Relaxed structures: Fe11Si

Hydrostatic pressure was applied to Fe11Si. The atoms and the lattice relaxed at each pressure.

Fe11Si (Cmmm), spin-polarized, relaxed in r2SCAN (VASP):
{"group": "Cmmm", "cell": {"a": 4.031, "b": 12.116, "c": 5.671}, "sites": [["Fe", "2a", 0, 0, 0], ["Fe", "4i", 0, 0.3335, 0], ["Fe", "4j", 0, 0.336, 0.5], ["Fe", "4l", 0, 0.5, 0.2471], ["Fe", "8n", 0, 0.167, 0.2514], ["Si", "2d", 0, 0, 0.5]]}

Fe11Si (Cmmm), at 3 GPa, spin-polarized, relaxed in r2SCAN (VASP):
{"group": "Cmmm", "cell": {"a": 4.008, "b": 12.052, "c": 5.643}, "sites": [["Fe", "2a", 0, 0, 0], ["Fe", "4i", 0, 0.3334, 0], ["Fe", "4j", 0, 0.336, 0.5], ["Fe", "4l", 0, 0.5, 0.2473], ["Fe", "8n", 0, 0.167, 0.2513], ["Si", "2d", 0, 0, 0.5]]}

Fe11Si (Cmmm), at 3 GPa, spin-polarized, relaxed in PBEsol (Quantum ESPRESSO):
{"group": "Cmmm", "cell": {"a": 3.918, "b": 11.773, "c": 5.567}, "sites": [["Fe", "2a", 0, 0, 0], ["Fe", "4i", 0, 0.3336, 0], ["Fe", "4j", 0, 0.3352, 0.5], ["Fe", "4l", 0, 0.5, 0.2494], ["Fe", "8n", 0, 0.1677, 0.2497], ["Si", "2d", 0, 0, 0.5]]}

Fe11Si (Cmmm), at 6 GPa, spin-polarized, relaxed in r2SCAN (VASP):
{"group": "Cmmm", "cell": {"a": 3.987, "b": 11.99, "c": 5.616}, "sites": [["Fe", "2a", 0, 0, 0], ["Fe", "4i", 0, "1/3", 0], ["Fe", "4j", 0, 0.3359, 0.5], ["Fe", "4l", 0, 0.5, 0.2474], ["Fe", "8n", 0, 0.167, 0.2513], ["Si", "2d", 0, 0, 0.5]]}

Fe11Si (Cmmm), at 6 GPa, spin-polarized, relaxed in PBEsol (Quantum ESPRESSO):
{"group": "Cmmm", "cell": {"a": 3.902, "b": 11.727, "c": 5.539}, "sites": [["Fe", "2a", 0, 0, 0], ["Fe", "4i", 0, 0.3336, 0], ["Fe", "4j", 0, 0.3351, 0.5], ["Fe", "4l", 0, 0.5, 0.2495], ["Fe", "8n", 0, 0.1677, 0.2497], ["Si", "2d", 0, 0, 0.5]]}

Fe11Si (Cmmm), at 9 GPa, spin-polarized, relaxed in r2SCAN (VASP):
{"group": "Cmmm", "cell": {"a": 3.969, "b": 11.929, "c": 5.591}, "sites": [["Fe", "2a", 0, 0, 0], ["Fe", "4i", 0, 0.3333, 0], ["Fe", "4j", 0, 0.3358, 0.5], ["Fe", "4l", 0, 0.5, 0.2475], ["Fe", "8n", 0, 0.167, 0.2512], ["Si", "2d", 0, 0, 0.5]]}

Fe11Si (Cmmm), at 9 GPa, spin-polarized, relaxed in PBEsol (Quantum ESPRESSO):
{"group": "Cmmm", "cell": {"a": 3.887, "b": 11.682, "c": 5.513}, "sites": [["Fe", "2a", 0, 0, 0], ["Fe", "4i", 0, 0.3336, 0], ["Fe", "4j", 0, 0.3351, 0.5], ["Fe", "4l", 0, 0.5, 0.2495], ["Fe", "8n", 0, 0.1677, 0.2498], ["Si", "2d", 0, 0, 0.5]]}
